Relaxed structures from a DFT study of the MnP-type NiSi(010) / 4 atomic planes of bcc Mo(110) / MnP-type NiSi(010) junction

They can include metastable forms and reference structures, such as a clean host or a free molecule. Learned potentials proposed many of the starting structures, and made any amorphous part.

The stack (Mo52Ni86Si86), relaxed in r2SCAN under constraints:
224
Lattice="7.6123 0 0 -2.7286 11.4731 0 0 0 45" pbc="T T F"
Si 3.226 0.163 6.5
Ni -0.217 1.71 6.5
Ni 5.172 3.16 6.5
Si 2.921 3.383 6.5
Si -0.221 3.987 6.5
Ni 3.948 5.534 6.5
Ni 1.725 6.984 6.5
Si -0.526 7.207 6.5
Si 3.944 7.812 6.5
Ni 0.501 9.359 6.5
Ni -1.722 10.809 6.5
Si 3.64 11.032 6.5
Si 1.32 0.932 8.147
Si 5.79 1.537 8.147
Ni 3.539 1.76 8.147
Ni 1.317 3.21 8.147
Si 5.486 4.757 8.147
Si 2.343 5.361 8.147
Ni 0.092 5.584 8.147
Ni 5.482 7.034 8.147
Si 2.039 8.581 8.147
Si -1.104 9.185 8.147
Ni 4.258 9.408 8.147
Ni 2.035 10.858 8.147
Si 3.226 0.163 9.793
Ni -0.217 1.71 9.793
Ni 5.172 3.16 9.793
Si 2.921 3.383 9.793
Si -0.221 3.987 9.793
Ni 3.948 5.534 9.793
Ni 1.725 6.984 9.793
Si -0.526 7.207 9.793
Si 3.944 7.812 9.793
Ni 0.501 9.359 9.793
Ni -1.722 10.809 9.793
Si 3.64 11.032 9.793
Si 1.321 0.937 11.435
Si 5.796 1.528 11.433
Ni 3.537 1.761 11.437
Ni 1.304 3.212 11.444
Si 5.501 4.748 11.427
Si 2.324 5.351 11.421
Ni 0.082 5.585 11.435
Ni 5.481 7.036 11.422
Si 2.055 8.584 11.428
Si -1.113 9.18 11.429
Ni 2.034 10.872 11.428
Ni 4.252 9.413 11.452
Ni 3.949 5.52 13.021
Ni 0.52 9.382 13.033
Si 3.229 0.183 13.107
Ni -0.22 1.708 13.091
Ni 5.166 3.128 13.063
Si 2.915 3.353 13.09
Si -0.22 3.992 13.113
Ni 1.718 6.986 13.063
Si -0.527 7.212 13.091
Si 3.973 7.792 13.112
Ni -1.726 10.829 13.071
Si 3.615 11.064 13.104
Si 5.445 4.74 14.626
Si 2.288 5.316 14.605
Si 2.022 8.614 14.644
Ni 5.54 7.082 14.746
Si -1.068 9.225 14.685
Ni 4.264 9.449 14.652
Si 1.305 0.91 14.775
Si 5.819 1.568 14.792
Ni 3.532 1.758 14.768
Ni 1.331 3.204 14.754
Ni 0.048 5.565 14.783
Ni 2.017 10.903 14.779
Ni 1.744 6.954 16.179
Ni -0.131 1.729 16.408
Ni 5.202 3.089 16.374
Ni 0.439 9.423 16.372
Ni -1.802 10.742 16.36
Si 3.13 0.262 16.495
Si 3.539 5.654 16.529
Si 3.496 11.218 16.527
Si 2.911 3.195 16.553
Si 0.122 4.047 16.558
Si -0.384 7.259 16.597
Si 4.979 8.441 16.612
Ni 5.777 5.478 16.688
Ni 2.813 9.069 16.705
Mo 4.074 1.817 18.565
Mo 1.511 2.75 18.629
Mo 1.493 5.387 18.586
Mo 3.979 7.136 18.594
Mo 1.433 8.014 18.613
Mo -1.079 8.928 18.628
Mo 1.46 10.667 18.609
Mo 1.604 0.111 18.691
Mo 6.663 0.985 18.72
Mo 6.551 3.598 18.678
Mo 4.062 4.45 18.65
Mo 4.031 9.833 18.726
Mo -1.022 6.263 18.866
Mo 5.393 0.087 20.912
Mo 2.844 0.975 20.9
Mo 5.345 2.726 20.91
Mo 2.788 3.604 20.901
Mo 2.753 6.258 20.865
Mo 5.263 8.035 20.934
Mo 2.716 8.905 20.886
Mo 0.172 9.796 20.916
Mo -2.364 10.681 20.947
Mo 0.284 1.856 20.951
Mo 0.256 4.487 20.955
Mo 5.295 5.37 20.953
Mo 0.214 7.158 20.953
Mo 1.397 10.664 23.145
Mo 1.586 0.081 23.231
Mo 6.657 0.978 23.158
Mo 4.089 1.86 23.171
Mo 1.554 2.723 23.211
Mo 6.617 3.613 23.209
Mo 4.074 4.508 23.155
Mo 1.5 5.378 23.185
Mo -1.045 6.267 23.221
Mo 3.992 7.157 23.161
Mo 1.452 8.017 23.176
Mo -1.104 8.895 23.212
Mo 3.971 9.784 23.173
Mo 5.419 0.09 25.243
Mo 2.863 3.656 25.383
Mo 5.315 5.407 25.418
Mo 2.764 6.283 25.384
Mo 2.651 8.896 25.427
Mo 2.811 0.959 25.512
Mo 0.268 1.837 25.494
Mo 5.365 2.749 25.479
Mo 0.296 4.49 25.497
Mo 0.18 7.111 25.548
Mo 5.225 8.046 25.478
Mo 0.163 9.747 25.452
Mo -2.401 10.685 25.516
Ni 1.642 2.891 27.404
Ni 1.881 10.766 27.416
Si 6.057 1.08 27.515
Si 3.808 2.258 27.493
Si 3.837 9.336 27.547
Si 2.323 5.041 27.573
Si -0.772 5.554 27.612
Si -0.987 8.492 27.557
Si -0.355 10.95 27.577
Ni -0.73 3.243 27.737
Ni 4.638 4.558 27.747
Ni 3.583 7.018 27.7
Ni 1.302 8.379 27.733
Ni 0.575 0.773 27.927
Ni 0.847 4.721 29.325
Si 5.017 6.199 29.333
Si 1.92 6.857 29.315
Ni -0.367 7.047 29.339
Ni 3.761 10.856 29.322
Ni 4.367 0.897 29.36
Si 5.372 3.04 29.421
Ni 5.045 8.493 29.352
Si 0.854 2.431 29.463
Ni 3.093 3.265 29.456
Si 1.547 10.029 29.479
Si -1.611 10.605 29.498
Ni 0.547 0.801 31.041
Si 5.914 1.028 31.014
Si 2.802 1.608 30.994
Ni 4.715 4.646 31.036
Si 2.443 4.88 31.003
Si -0.67 5.472 30.998
Ni 3.493 6.998 31.015
Ni 1.267 8.417 31.042
Si -0.984 8.643 31.016
Si 3.493 9.282 30.993
Ni -0.652 3.198 31.07
Ni 0.049 10.809 31.083
Ni 4.31 0.852 32.683
Si 0.883 2.4 32.678
Si 5.329 2.996 32.676
Ni 3.081 3.229 32.654
Ni 0.863 4.688 32.678
Si 5.034 6.226 32.672
Si 1.896 6.817 32.673
Ni -0.362 7.05 32.669
Ni 5.017 8.502 32.662
Si 1.601 10.037 32.679
Si -1.575 10.64 32.684
Ni 3.795 10.874 32.672
Ni 0.554 0.8 34.313
Si 5.915 1.023 34.313
Si 2.773 1.627 34.313
Ni -0.67 3.174 34.313
Ni 4.719 4.624 34.313
Si 2.468 4.847 34.313
Si -0.674 5.451 34.313
Ni 3.495 6.998 34.313
Ni 1.272 8.448 34.313
Si -0.978 8.671 34.313
Si 3.491 9.276 34.313
Ni 0.048 10.823 34.313
Ni 4.311 0.849 35.959
Si 0.868 2.396 35.959
Si 5.338 3.001 35.959
Ni 3.087 3.224 35.959
Ni 0.864 4.674 35.959
Si 5.033 6.221 35.959
Si 1.891 6.825 35.959
Ni -0.36 7.048 35.959
Ni 5.029 8.498 35.959
Si 1.586 10.045 35.959
Si -1.556 10.65 35.959
Ni 3.805 10.873 35.959
Ni 0.554 0.8 37.606
Si 5.915 1.023 37.606
Si 2.773 1.627 37.606
Ni -0.67 3.174 37.606
Ni 4.719 4.624 37.606
Si 2.468 4.847 37.606
Si -0.674 5.451 37.606
Ni 3.495 6.998 37.606
Ni 1.272 8.448 37.606
Si -0.978 8.671 37.606
Si 3.491 9.276 37.606
Ni 0.048 10.823 37.606

The stack (Mo52Ni86Si86), relaxed in r2SCAN under constraints:
224
Lattice="7.6123 0 0 -2.7286 11.4731 0 0 0 45" pbc="T T F"
Si 3.226 0.163 6.5
Ni -0.217 1.71 6.5
Ni 5.172 3.16 6.5
Si 2.921 3.383 6.5
Si -0.221 3.987 6.5
Ni 3.948 5.534 6.5
Ni 1.725 6.984 6.5
Si -0.526 7.207 6.5
Si 3.944 7.812 6.5
Ni 0.501 9.359 6.5
Ni -1.722 10.809 6.5
Si 3.64 11.032 6.5
Si 1.32 0.932 8.147
Si 5.79 1.537 8.147
Ni 3.539 1.76 8.147
Ni 1.317 3.21 8.147
Si 5.486 4.757 8.147
Si 2.343 5.361 8.147
Ni 0.092 5.584 8.147
Ni 5.482 7.034 8.147
Si 2.039 8.581 8.147
Si -1.104 9.185 8.147
Ni 4.258 9.408 8.147
Ni 2.035 10.858 8.147
Si 3.226 0.163 9.793
Ni -0.217 1.71 9.793
Ni 5.172 3.16 9.793
Si 2.921 3.383 9.793
Si -0.221 3.987 9.793
Ni 3.948 5.534 9.793
Ni 1.725 6.984 9.793
Si -0.526 7.207 9.793
Si 3.944 7.812 9.793
Ni 0.501 9.359 9.793
Ni -1.722 10.809 9.793
Si 3.64 11.032 9.793
Si 1.321 0.939 11.435
Si 5.796 1.529 11.434
Ni 3.537 1.762 11.438
Ni 1.305 3.214 11.446
Si 5.5 4.749 11.429
Si 2.324 5.353 11.424
Ni 0.082 5.586 11.436
Ni 5.48 7.037 11.424
Si 2.053 8.584 11.43
Si -1.114 9.181 11.43
Ni 2.034 10.873 11.43
Ni 4.251 9.414 11.453
Ni 3.948 5.524 13.025
Ni 0.517 9.384 13.036
Si 3.227 0.185 13.108
Ni -0.22 1.711 13.093
Ni 5.165 3.13 13.065
Si 2.914 3.356 13.092
Si -0.221 3.994 13.115
Ni 1.716 6.987 13.07
Si -0.529 7.215 13.094
Si 3.971 7.796 13.114
Ni -1.727 10.832 13.072
Si 3.615 11.066 13.103
Si 5.442 4.742 14.629
Si 2.289 5.316 14.611
Si 2.018 8.618 14.648
Ni 5.535 7.086 14.749
Si -1.07 9.234 14.69
Ni 4.261 9.455 14.655
Si 1.302 0.913 14.78
Si 5.819 1.57 14.794
Ni 3.531 1.759 14.768
Ni 1.332 3.207 14.759
Ni 0.043 5.567 14.784
Ni 2.017 10.907 14.779
Ni 1.73 6.952 16.174
Ni -0.139 1.737 16.414
Ni 5.196 3.093 16.375
Ni 0.442 9.429 16.376
Ni -1.804 10.751 16.371
Si 3.14 0.264 16.498
Si 3.534 5.664 16.544
Si 3.488 11.215 16.535
Si 2.914 3.196 16.559
Si 0.14 4.062 16.569
Si -0.398 7.269 16.588
Si 4.985 8.454 16.614
Ni 5.774 5.477 16.693
Ni 2.817 9.056 16.708
Mo 4.093 1.804 18.562
Mo 1.531 2.734 18.638
Mo 1.524 5.375 18.593
Mo 4.007 7.127 18.61
Mo 1.456 8 18.615
Mo -1.059 8.913 18.634
Mo 1.48 10.655 18.611
Mo 1.627 0.094 18.697
Mo 6.682 0.969 18.726
Mo 6.568 3.585 18.679
Mo 4.076 4.44 18.655
Mo 4.04 9.82 18.729
Mo -0.999 6.248 18.866
Mo 5.411 0.08 20.927
Mo 2.876 0.958 20.909
Mo 0.307 1.849 20.936
Mo 5.363 2.717 20.919
Mo 2.816 3.588 20.908
Mo 0.282 4.475 20.943
Mo 2.777 6.25 20.886
Mo 0.24 7.142 20.95
Mo 5.28 8.024 20.927
Mo 2.737 8.901 20.911
Mo 0.202 9.777 20.913
Mo -2.344 10.672 20.939
Mo 5.314 5.358 20.955
Mo 1.632 0.077 23.157
Mo 6.664 0.961 23.169
Mo 4.13 1.848 23.204
Mo 1.583 2.719 23.193
Mo 6.638 3.587 23.176
Mo 4.07 4.478 23.203
Mo 1.535 5.356 23.185
Mo -1.051 6.237 23.173
Mo 4.015 7.131 23.199
Mo 1.48 8.008 23.201
Mo -1.063 8.884 23.185
Mo 3.977 9.766 23.162
Mo 1.44 10.658 23.226
Mo -2.396 10.66 25.246
Mo 0.378 1.85 25.433
Mo 0.264 4.466 25.386
Mo 5.319 5.341 25.415
Mo 0.177 7.088 25.383
Mo 5.422 0.06 25.519
Mo 2.87 0.995 25.456
Mo 5.414 2.7 25.474
Mo 2.853 3.63 25.55
Mo 2.737 6.253 25.501
Mo 5.277 7.995 25.478
Mo 2.762 8.908 25.497
Mo 0.21 9.781 25.502
Ni 1.401 7.852 27.404
Ni -1.556 11.43 27.419
Si 6.807 1.372 27.543
Si -0.768 8.454 27.498
Si 4.615 9.639 27.524
Si 4.032 2.239 27.554
Si 3.805 5.17 27.614
Si 0.73 5.693 27.577
Si 0.684 11.244 27.568
Ni 1.751 2.341 27.738
Ni -0.527 3.697 27.698
Ni 6.021 6.156 27.741
Ni 3.775 7.479 27.736
Ni 2.488 9.956 27.939
Ni 3.415 3.676 29.344
Si 1.127 3.865 29.318
Si 5.644 4.522 29.332
Ni 2.2 6 29.333
Ni 4.174 11.34 29.328
Ni 5.614 2.227 29.354
Si 5.287 7.673 29.422
Ni -1.318 9.821 29.364
Si 4.657 0.119 29.501
Si 1.504 0.692 29.483
Ni -0.044 7.452 29.457
Si 2.199 8.29 29.464
Si 7.166 1.441 30.997
Si 4.031 2.079 31.02
Ni 1.781 2.305 31.047
Ni -0.447 3.724 31.02
Si 3.718 5.249 31.004
Si 0.602 5.841 31.009
Ni 5.944 6.075 31.04
Si 0.246 9.111 30.998
Si 4.746 9.693 31.019
Ni 2.501 9.92 31.042
Ni 3.699 7.523 31.076
Ni 0.268 11.383 31.088
Si 4.62 0.081 32.689
Si 1.445 0.686 32.683
Ni 5.64 2.22 32.667
Ni 3.408 3.673 32.674
Si 1.149 3.905 32.678
Si 5.624 4.496 32.677
Ni 2.182 6.035 32.682
Ni -0.035 7.494 32.66
Si 5.33 7.727 32.682
Si 2.163 8.324 32.682
Ni -1.264 9.87 32.688
Ni 4.134 11.322 32.676
Si 7.165 1.448 34.319
Si 4.023 2.052 34.319
Ni 1.772 2.275 34.319
Ni -0.451 3.725 34.319
Si 3.718 5.272 34.319
Si 0.576 5.876 34.319
Ni 5.937 6.099 34.319
Ni 3.714 7.549 34.319
Si 0.271 9.096 34.319
Si 4.741 9.701 34.319
Ni 2.49 9.924 34.319
Ni 0.267 11.374 34.319
Si 4.601 0.074 35.966
Si 1.458 0.678 35.966
Ni 5.627 2.225 35.966
Ni 3.404 3.675 35.966
Si 1.154 3.898 35.966
Si 5.624 4.503 35.966
Ni 2.18 6.05 35.966
Ni -0.043 7.5 35.966
Si 5.319 7.723 35.966
Si 2.177 8.327 35.966
Ni -1.267 9.874 35.966
Ni 4.123 11.324 35.966
Si 7.165 1.448 37.612
Si 4.023 2.052 37.612
Ni 1.772 2.275 37.612
Ni -0.451 3.725 37.612
Si 3.718 5.272 37.612
Si 0.576 5.876 37.612
Ni 5.937 6.099 37.612
Ni 3.714 7.549 37.612
Si 0.271 9.096 37.612
Si 4.741 9.701 37.612
Ni 2.49 9.924 37.612
Ni 0.267 11.374 37.612

The stack (Mo52Ni86Si86), relaxed in r2SCAN under constraints:
224
Lattice="7.6123 0 0 -2.7286 11.4731 0 0 0 45" pbc="T T F"
Si 3.226 0.163 6.5
Ni -0.217 1.71 6.5
Ni 5.172 3.16 6.5
Si 2.921 3.383 6.5
Si -0.221 3.987 6.5
Ni 3.948 5.534 6.5
Ni 1.725 6.984 6.5
Si -0.526 7.207 6.5
Si 3.944 7.812 6.5
Ni 0.501 9.359 6.5
Ni -1.722 10.809 6.5
Si 3.64 11.032 6.5
Si 1.32 0.932 8.147
Si 5.79 1.537 8.147
Ni 3.539 1.76 8.147
Ni 1.317 3.21 8.147
Si 5.486 4.757 8.147
Si 2.343 5.361 8.147
Ni 0.092 5.584 8.147
Ni 5.482 7.034 8.147
Si 2.039 8.581 8.147
Si -1.104 9.185 8.147
Ni 4.258 9.408 8.147
Ni 2.035 10.858 8.147
Si 3.226 0.163 9.793
Ni -0.217 1.71 9.793
Ni 5.172 3.16 9.793
Si 2.921 3.383 9.793
Si -0.221 3.987 9.793
Ni 3.948 5.534 9.793
Ni 1.725 6.984 9.793
Si -0.526 7.207 9.793
Si 3.944 7.812 9.793
Ni 0.501 9.359 9.793
Ni -1.722 10.809 9.793
Si 3.64 11.032 9.793
Si 1.322 0.938 11.435
Si 5.796 1.528 11.433
Ni 3.537 1.762 11.438
Ni 1.304 3.213 11.445
Si 5.5 4.748 11.429
Si 2.324 5.353 11.423
Ni 0.082 5.586 11.436
Ni 5.48 7.036 11.424
Si 2.053 8.582 11.431
Si -1.114 9.18 11.43
Ni 2.034 10.872 11.429
Ni 4.251 9.412 11.453
Ni 3.947 5.521 13.025
Ni 0.518 9.384 13.035
Si 3.229 0.185 13.109
Ni -0.22 1.709 13.091
Ni 5.165 3.128 13.065
Si 2.915 3.354 13.092
Si -0.222 3.993 13.114
Ni 1.716 6.985 13.072
Si -0.529 7.213 13.095
Si 3.972 7.793 13.114
Ni -1.727 10.831 13.071
Si 3.614 11.065 13.104
Si 5.443 4.74 14.629
Si 2.289 5.312 14.612
Si 2.022 8.618 14.645
Si -1.069 9.231 14.687
Ni 4.262 9.453 14.653
Si 1.306 0.91 14.777
Si 5.82 1.567 14.793
Ni 3.532 1.758 14.77
Ni 1.331 3.204 14.756
Ni 0.044 5.565 14.783
Ni 5.536 7.085 14.75
Ni 2.018 10.905 14.783
Ni 1.733 6.953 16.17
Ni -0.133 1.73 16.41
Ni 5.202 3.087 16.377
Ni 0.442 9.426 16.375
Ni -1.803 10.748 16.367
Si 3.135 0.263 16.5
Si 3.535 5.666 16.541
Si 3.489 11.217 16.539
Si 2.914 3.201 16.556
Si 0.125 4.051 16.56
Si -0.394 7.262 16.595
Si 4.987 8.455 16.615
Ni 5.774 5.476 16.692
Ni 2.818 9.06 16.706
Mo 4.091 1.812 18.569
Mo 1.528 2.742 18.631
Mo 1.518 5.38 18.599
Mo 4.003 7.131 18.609
Mo 1.45 8.006 18.611
Mo -1.064 8.919 18.629
Mo 1.478 10.66 18.612
Mo 1.617 0.103 18.698
Mo 6.679 0.979 18.723
Mo 6.568 3.593 18.68
Mo 4.079 4.445 18.653
Mo 4.044 9.823 18.732
Mo -1.007 6.257 18.869
Mo 5.411 0.077 20.929
Mo 2.867 0.964 20.892
Mo 5.366 2.714 20.921
Mo 2.809 3.591 20.914
Mo 0.27 4.481 20.945
Mo 2.773 6.251 20.861
Mo 5.276 8.03 20.947
Mo 2.736 8.899 20.898
Mo 0.191 9.785 20.907
Mo -2.351 10.678 20.948
Mo 0.295 1.854 20.952
Mo 5.312 5.356 20.962
Mo 0.228 7.152 20.952
Mo 1.497 8.02 23.144
Mo 1.611 0.07 23.185
Mo 6.658 0.943 23.204
Mo 4.129 1.827 23.196
Mo 1.573 2.713 23.153
Mo 6.625 3.604 23.237
Mo 4.077 4.502 23.165
Mo 1.518 5.376 23.182
Mo -1.037 6.252 23.215
Mo 4.036 7.134 23.196
Mo -1.081 8.903 23.196
Mo 3.99 9.79 23.203
Mo 1.427 10.668 23.156
Mo 2.839 3.584 25.312
Mo 0.333 1.829 25.417
Mo 0.259 7.186 25.39
Mo 2.741 8.9 25.38
Mo 0.186 9.78 25.403
Mo 5.37 0.029 25.484
Mo 2.84 0.938 25.458
Mo 5.396 2.702 25.504
Mo 0.25 4.497 25.468
Mo 5.278 5.352 25.505
Mo 2.767 6.241 25.485
Mo 5.306 8.009 25.495
Mo -2.42 10.654 25.506
Ni -1.046 6.413 27.394
Ni 6.612 0.888 27.51
Si 4.199 1.564 27.518
Ni 1.927 2.654 27.501
Si -0.342 3.135 27.512
Si 1.141 5.911 27.494
Si 1.322 0.413 27.565
Si 3.29 4.665 27.575
Si -0.384 8.596 27.582
Si 4.142 9.238 27.568
Ni 4.189 6.874 27.722
Ni 1.932 8.21 27.72
Ni 0.757 10.721 27.751
Ni 5.419 4.336 28.001
Ni 1.654 4.503 29.341
Ni -1.877 8.348 29.327
Si 2.302 9.841 29.317
Ni 4.537 10.666 29.335
Ni 3.775 2.989 29.382
Si 2.665 6.682 29.411
Ni 0.379 6.891 29.445
Si -0.805 10.427 29.433
Ni 4.982 0.614 29.463
Si 6.048 2.649 29.452
Si 5.736 6.056 29.453
Si 1.598 2.216 29.628
Si 6.642 0.768 31.024
Si 3.493 1.409 31.049
Ni 5.448 4.4 31.006
Si 3.198 4.65 31.022
Si 0.073 5.232 30.993
Ni 1.999 8.267 31.032
Si -0.274 8.462 31.033
Si 4.218 9.103 31.004
Ni 1.269 0.549 31.12
Ni 0.04 2.962 31.108
Ni 4.237 6.823 31.07
Ni 0.773 10.593 31.07
Ni 5.027 0.636 32.682
Si 1.604 2.196 32.716
Si 6.036 2.787 32.703
Ni 3.799 3.024 32.698
Ni 1.586 4.48 32.697
Si 5.761 5.992 32.678
Si 2.609 6.62 32.686
Ni 0.356 6.832 32.676
Ni -1.865 8.289 32.693
Si 2.317 9.828 32.697
Si -0.833 10.408 32.711
Ni 4.522 10.66 32.7
Ni 1.275 0.588 34.335
Si 6.637 0.811 34.335
Si 3.494 1.415 34.335
Ni 0.051 2.962 34.335
Ni 5.441 4.412 34.335
Si 3.19 4.635 34.335
Si 0.047 5.24 34.335
Ni 4.216 6.786 34.335
Ni 1.994 8.236 34.335
Si -0.257 8.459 34.335
Si 4.213 9.064 34.335
Ni 0.77 10.611 34.335
Ni 5.032 0.637 35.982
Si 1.589 2.184 35.982
Si 6.059 2.789 35.982
Ni 3.808 3.012 35.982
Ni 1.585 4.462 35.982
Si 5.754 6.009 35.982
Si 2.612 6.613 35.982
Ni 0.361 6.836 35.982
Ni -1.862 8.286 35.982
Si 2.307 9.833 35.982
Si -0.835 10.438 35.982
Ni 4.526 10.661 35.982
Ni 1.275 0.588 37.629
Si 6.637 0.811 37.629
Si 3.494 1.415 37.629
Ni 0.051 2.962 37.629
Ni 5.441 4.412 37.629
Si 3.19 4.635 37.629
Si 0.047 5.24 37.629
Ni 4.216 6.786 37.629
Ni 1.994 8.236 37.629
Si -0.257 8.459 37.629
Si 4.213 9.064 37.629
Ni 0.77 10.611 37.629

The stack (Mo52Ni87Si87), relaxed in r2SCAN under constraints:
226
Lattice="7.6123 0 0 -2.7286 11.4731 0 0 0 45" pbc="T T F"
Si 3.226 0.163 6.5
Ni -0.217 1.71 6.5
Ni 5.172 3.16 6.5
Si 2.921 3.383 6.5
Si -0.221 3.987 6.5
Ni 3.948 5.534 6.5
Ni 1.725 6.984 6.5
Si -0.526 7.207 6.5
Si 3.944 7.812 6.5
Ni 0.501 9.359 6.5
Ni -1.722 10.809 6.5
Si 3.64 11.032 6.5
Si 1.32 0.932 8.147
Si 5.79 1.537 8.147
Ni 3.539 1.76 8.147
Ni 1.317 3.21 8.147
Si 5.486 4.757 8.147
Si 2.343 5.361 8.147
Ni 0.092 5.584 8.147
Ni 5.482 7.034 8.147
Si 2.039 8.581 8.147
Si -1.104 9.185 8.147
Ni 4.258 9.408 8.147
Ni 2.035 10.858 8.147
Si 3.226 0.163 9.793
Ni -0.217 1.71 9.793
Ni 5.172 3.16 9.793
Si 2.921 3.383 9.793
Si -0.221 3.987 9.793
Ni 3.948 5.534 9.793
Ni 1.725 6.984 9.793
Si -0.526 7.207 9.793
Si 3.944 7.812 9.793
Ni 0.501 9.359 9.793
Ni -1.722 10.809 9.793
Si 3.64 11.032 9.793
Si 1.321 0.938 11.435
Si 5.796 1.528 11.434
Ni 3.537 1.762 11.438
Ni 1.305 3.214 11.445
Si 5.5 4.749 11.428
Si 2.325 5.352 11.423
Ni 0.082 5.586 11.436
Ni 5.481 7.037 11.424
Si 2.054 8.583 11.429
Si -1.113 9.18 11.431
Ni 2.034 10.872 11.429
Ni 4.252 9.413 11.453
Ni 3.949 5.522 13.025
Ni 0.52 9.383 13.035
Si 3.23 0.184 13.108
Ni -0.22 1.71 13.092
Ni 5.166 3.129 13.064
Si 2.915 3.355 13.092
Si -0.22 3.994 13.115
Ni 1.717 6.986 13.067
Si -0.528 7.212 13.094
Si 3.972 7.793 13.115
Ni -1.726 10.83 13.072
Si 3.615 11.065 13.104
Si 5.445 4.741 14.63
Si 2.289 5.316 14.611
Si 2.02 8.613 14.649
Ni 5.538 7.084 14.75
Si -1.068 9.227 14.686
Ni 4.262 9.452 14.655
Si 1.306 0.913 14.775
Si 5.82 1.569 14.794
Ni 3.534 1.759 14.768
Ni 1.332 3.205 14.756
Ni 0.048 5.567 14.786
Ni 2.019 10.905 14.781
Ni 1.744 6.95 16.184
Ni -0.132 1.732 16.41
Ni 5.202 3.093 16.377
Ni 0.441 9.426 16.374
Ni -1.799 10.747 16.359
Si 3.136 0.264 16.493
Si 3.544 5.651 16.536
Si 3.498 11.216 16.532
Si 2.914 3.194 16.556
Si 0.129 4.05 16.563
Si -0.385 7.263 16.601
Si 4.985 8.453 16.615
Ni 5.783 5.479 16.693
Ni 2.815 9.065 16.709
Mo 4.084 1.816 18.569
Mo 1.517 2.748 18.632
Mo 1.506 5.384 18.603
Mo 3.994 7.13 18.596
Mo 1.443 8.008 18.616
Mo -1.07 8.921 18.632
Mo 1.466 10.667 18.605
Mo 1.611 0.108 18.687
Mo 6.669 0.983 18.72
Mo 6.56 3.598 18.683
Mo 4.071 4.448 18.66
Mo 4.033 9.825 18.733
Mo -1.013 6.256 18.875
Mo 5.401 0.086 20.919
Mo 2.855 0.977 20.886
Mo 0.29 1.862 20.945
Mo 5.362 2.725 20.921
Mo 2.806 3.601 20.908
Mo 2.769 6.254 20.877
Mo 5.269 8.027 20.944
Mo 2.731 8.9 20.886
Mo 0.183 9.789 20.902
Mo -2.359 10.687 20.934
Mo 0.27 4.485 20.965
Mo 5.311 5.362 20.967
Mo 0.229 7.151 20.958
Mo 1.411 10.663 23.122
Mo 1.577 0.081 23.175
Mo 6.658 0.97 23.176
Mo 4.114 1.865 23.163
Mo 1.562 2.727 23.199
Mo 4.107 4.504 23.191
Mo 1.53 5.36 23.203
Mo -1.03 6.246 23.233
Mo 4.017 7.128 23.185
Mo 1.468 8.009 23.174
Mo -1.102 8.916 23.173
Mo 3.966 9.78 23.189
Mo 6.64 3.609 23.255
Mo 5.365 0.057 25.309
Mo 2.832 0.999 25.386
Mo 2.92 3.62 25.398
Mo 0.22 7.172 25.367
Mo 5.242 8.054 25.444
Mo 0.17 9.847 25.418
Mo 0.291 1.8 25.509
Mo 5.443 2.717 25.534
Mo 2.769 6.231 25.457
Mo 2.69 8.873 25.451
Mo -2.407 10.693 25.465
Mo 0.357 4.455 25.552
Mo 5.377 5.414 25.595
Si 6.211 0.721 27.535
Si 3.965 2.045 27.469
Ni 1.768 2.555 27.457
Si 0.877 8.511 27.548
Ni 1.121 6.31 27.609
Si -1.41 7.216 27.607
Si 4.077 9.08 27.602
Ni -1.285 9.465 27.58
Ni 2.161 10.309 27.626
Si 0.073 11.341 27.64
Si 2.612 4.659 27.689
Si -0.685 4.948 27.812
Ni 3.807 6.719 27.826
Ni 4.788 4.187 27.936
Ni -0.568 2.773 27.952
Ni 0.682 0.387 28.101
Ni 4.392 0.57 29.37
Ni 1.011 4.362 29.435
Ni 5.164 8.162 29.518
Ni 3.899 10.519 29.534
Si 0.998 2.071 29.59
Si 5.478 2.647 29.589
Ni 3.21 2.935 29.555
Si 5.097 5.822 29.567
Ni -0.294 6.649 29.62
Si 2.062 6.553 29.602
Si 1.698 9.75 29.732
Si -1.435 10.311 29.672
Si 5.982 0.659 31.133
Si 2.917 1.289 31.141
Ni 0.644 0.471 31.207
Ni -0.546 2.815 31.239
Ni 4.818 4.254 31.242
Si 2.554 4.515 31.166
Si -0.558 5.066 31.193
Ni 3.63 6.654 31.23
Ni 1.394 8.081 31.23
Si -0.867 8.304 31.187
Si 3.636 8.941 31.171
Ni 0.159 10.49 31.264
Ni 4.416 0.513 32.849
Ni 3.187 2.876 32.837
Ni -0.25 6.698 32.842
Si 0.994 2.044 32.853
Si 5.439 2.632 32.859
Ni 0.975 4.329 32.858
Si 5.156 5.868 32.858
Si 2.004 6.46 32.863
Ni 5.135 8.152 32.851
Si 1.717 9.701 32.863
Si -1.467 10.299 32.866
Ni 3.903 10.535 32.851
Ni 0.665 0.451 34.494
Si 6.027 0.674 34.494
Si 2.884 1.278 34.494
Ni -0.559 2.825 34.494
Ni 4.831 4.275 34.494
Si 2.58 4.498 34.494
Si -0.563 5.103 34.494
Ni 3.606 6.649 34.494
Ni 1.384 8.099 34.494
Si -0.867 8.322 34.494
Si 3.603 8.927 34.494
Ni 0.159 10.474 34.494
Ni 4.422 0.5 36.14
Si 0.979 2.047 36.14
Si 5.449 2.652 36.14
Ni 3.198 2.875 36.14
Ni 0.975 4.325 36.14
Si 5.144 5.872 36.14
Si 2.002 6.476 36.14
Ni -0.249 6.699 36.14
Ni 5.141 8.149 36.14
Si 1.697 9.696 36.14
Si -1.445 10.301 36.14
Ni 3.916 10.524 36.14
Ni 0.665 0.451 37.787
Si 6.027 0.674 37.787
Si 2.884 1.278 37.787
Ni -0.559 2.825 37.787
Ni 4.831 4.275 37.787
Si 2.58 4.498 37.787
Si -0.563 5.103 37.787
Ni 3.606 6.649 37.787
Ni 1.384 8.099 37.787
Si -0.867 8.322 37.787
Si 3.603 8.927 37.787
Ni 0.159 10.474 37.787
